Relaxed surfaces of RhAg7Pd6Zn6 (Cm)

Miller indices refer to the conventional cell with roughly a = 9.4 Å, b = 5.8 Å, c = 11.3 Å, beta = 94.0°. A slab's termination, or an adsorbate's site, needn't be the most stable one. Unless it was free, the lattice is the bulk crystal's, which may come from another functional.

A (001) slab (7 Ag, 6 Pd, 1 Rh and 6 Zn atoms), relaxed in r2SCAN with the first 4 atoms held:
20
Lattice="5.4506 0 0 2.3167 4.9337 0 0 0 23.4061" pbc="T T F"
Zn 4.321 0.948 11.856
Zn 2.695 3.508 11.856
Pd 1.586 1.007 11.985
Pd 5.418 3.442 12.002
Ag 2.525 1.604 7.208
Ag 5.247 1.579 7.316
Ag 3.659 4.078 7.316
Ag 6.397 4.063 7.298
Ag 2.781 0.05 9.637
Ag 1.227 2.496 9.637
Ag 3.952 2.51 9.691
Rh 0.054 0.034 9.78
Pd 3.366 2.138 14.007
Zn 6.094 2.132 14.063
Zn 4.52 4.61 14.063
Pd 7.237 4.597 14.073
Pd 1.246 0.792 16.121
Pd 5.138 3.264 16.11
Zn 3.951 0.806 16.222
Zn 2.409 3.234 16.222

A (100) slab (21 Ag, 18 Pd, 3 Rh and 18 Zn atoms), relaxed in r2SCAN with the first 20 atoms held:
60
Lattice="5.8449 0 0 0 11.2458 0 0 0 27.5571" pbc="T T F"
Ag 0 8.911 11.817
Ag 2.922 8.965 11.801
Zn 1.454 6.68 12.472
Zn 4.39 6.68 12.472
Pd 0 4.493 12.741
Pd 2.922 4.544 12.726
Zn 1.516 2.335 12.918
Zn 4.329 2.335 12.918
Rh 2.922 0.252 13.436
Ag 0 0.171 13.458
Ag 1.483 9.061 14.094
Ag 4.362 9.061 14.094
Pd 0 6.685 14.762
Pd 2.922 6.669 14.76
Zn 1.465 4.582 15.033
Zn 4.38 4.582 15.033
Pd 0 2.508 15.179
Pd 2.922 2.492 15.241
Ag 1.471 0.144 15.757
Ag 4.374 0.144 15.757
Ag 2.922 8.536 7.062
Ag 0 8.648 7.058
Zn 1.463 6.456 8.027
Zn 4.381 6.456 8.027
Pd 2.922 4.322 8.448
Pd 0 4.359 8.444
Zn 1.417 2.177 8.488
Zn 4.428 2.177 8.488
Ag 2.922 11.219 8.485
Rh 0 0.13 8.708
Ag 1.442 8.963 9.377
Ag 4.403 8.963 9.377
Pd 0 6.607 10.267
Pd 2.922 6.617 10.275
Zn 1.454 4.482 10.564
Zn 4.391 4.482 10.564
Pd 0 2.351 10.734
Pd 2.922 2.376 10.667
Ag 1.475 0.016 11.049
Ag 4.37 0.016 11.049
Ag 2.922 9.046 16.651
Ag 0 9.101 16.655
Zn 1.458 6.814 16.881
Zn 4.387 6.814 16.881
Pd 2.922 4.623 17.21
Pd 0 4.655 17.205
Zn 1.419 2.41 17.39
Zn 4.426 2.41 17.39
Rh 0 0.376 18.128
Ag 2.922 0.28 18.162
Pd 2.922 7.009 18.948
Pd 0 6.991 18.954
Ag 1.432 9.379 19.169
Ag 4.413 9.379 19.169
Zn 1.47 4.954 19.42
Zn 4.375 4.954 19.42
Pd 0 2.886 19.482
Pd 2.922 2.853 19.464
Ag 1.426 0.697 20.482
Ag 4.419 0.697 20.482

A (401) slab (35 Ag, 30 Pd, 5 Rh and 30 Zn atoms), relaxed in r2SCAN with the first 20 atoms held:
100
Lattice="5.8449 0 0 2.9225 22.9034 0 0 0 23.8801" pbc="T T F"
Pd 2.922 0.222 11.718
Zn 4.439 11.524 11.727
Zn 7.251 11.524 11.727
Pd 5.845 0.194 11.775
Ag 2.922 9.295 11.821
Rh 5.845 9.379 11.816
Ag 4.374 20.694 11.809
Ag 7.316 20.694 11.809
Zn 1.457 2.284 11.991
Zn 4.388 2.284 11.991
Ag 1.439 6.86 11.971
Ag 4.406 6.86 11.971
Pd 2.922 13.673 11.987
Pd 5.845 13.726 11.982
Ag 2.922 18.187 11.969
Ag 5.845 18.243 11.964
Pd 2.922 4.398 12.148
Pd 5.845 4.383 12.143
Zn 4.377 15.87 12.162
Zn 7.313 15.87 12.162
Ag 4.375 21.354 7.026
Ag 7.315 21.354 7.026
Ag 5.845 10.031 7.052
Ag 1.48 7.576 7.206
Ag 4.365 7.576 7.206
Rh 2.922 10.175 7.238
Ag 5.845 18.848 7.198
Ag 2.922 18.891 7.229
Zn 4.337 12.24 7.375
Zn 7.352 12.24 7.375
Pd 5.845 0.837 7.545
Pd 2.922 0.811 7.59
Zn 1.464 2.95 7.609
Zn 4.381 2.95 7.609
Pd 2.922 14.407 7.742
Pd 5.845 14.361 7.747
Zn 4.398 16.56 7.76
Zn 7.292 16.56 7.76
Pd 2.922 5.055 7.876
Pd 5.845 5.064 7.88
Ag 5.845 21.126 9.404
Rh 2.922 21.219 9.392
Ag 1.448 9.604 9.453
Ag 4.397 9.604 9.453
Pd 5.845 12.003 9.539
Zn 1.416 0.41 9.612
Zn 4.429 0.41 9.612
Ag 2.922 7.214 9.612
Ag 5.845 7.233 9.619
Pd 2.922 11.967 9.602
Ag 4.364 18.722 9.616
Ag 7.325 18.722 9.616
Pd 2.922 2.624 9.817
Pd 5.845 2.667 9.808
Zn 4.373 14.095 9.841
Zn 7.316 14.095 9.841
Zn 1.467 4.854 9.995
Zn 4.377 4.854 9.995
Pd 2.922 16.243 9.976
Pd 5.845 16.247 9.995
Pd 2.922 11.25 13.882
Zn 4.428 22.56 13.892
Zn 7.262 22.56 13.892
Pd 5.845 11.228 13.953
Pd 2.922 1.886 14.147
Pd 5.845 1.856 14.143
Ag 1.434 8.805 14.132
Ag 4.411 8.805 14.132
Zn 4.39 13.368 14.127
Zn 7.3 13.368 14.127
Ag 2.922 20.325 14.167
Rh 5.845 20.422 14.154
Zn 1.466 4.075 14.27
Zn 4.379 4.075 14.27
Pd 2.922 15.529 14.331
Pd 5.845 15.526 14.329
Ag 5.845 6.331 14.434
Ag 2.922 6.385 14.43
Ag 4.408 17.972 14.359
Ag 7.282 17.972 14.359
Pd 2.922 22.481 16.005
Pd 5.845 22.484 16.039
Zn 1.524 10.787 16.14
Zn 4.321 10.787 16.14
Pd 2.922 13.015 16.2
Pd 5.845 12.971 16.209
Pd 2.922 3.828 16.332
Pd 5.845 3.828 16.325
Zn 1.461 1.678 16.352
Zn 4.384 1.678 16.352
Rh 2.922 8.658 16.4
Zn 4.389 15.114 16.492
Zn 7.301 15.114 16.492
Ag 4.404 19.991 16.539
Ag 7.286 19.991 16.539
Ag 5.845 8.612 16.598
Ag 2.922 17.442 16.697
Ag 5.845 17.42 16.725
Ag 1.479 6.217 16.861
Ag 4.366 6.217 16.861
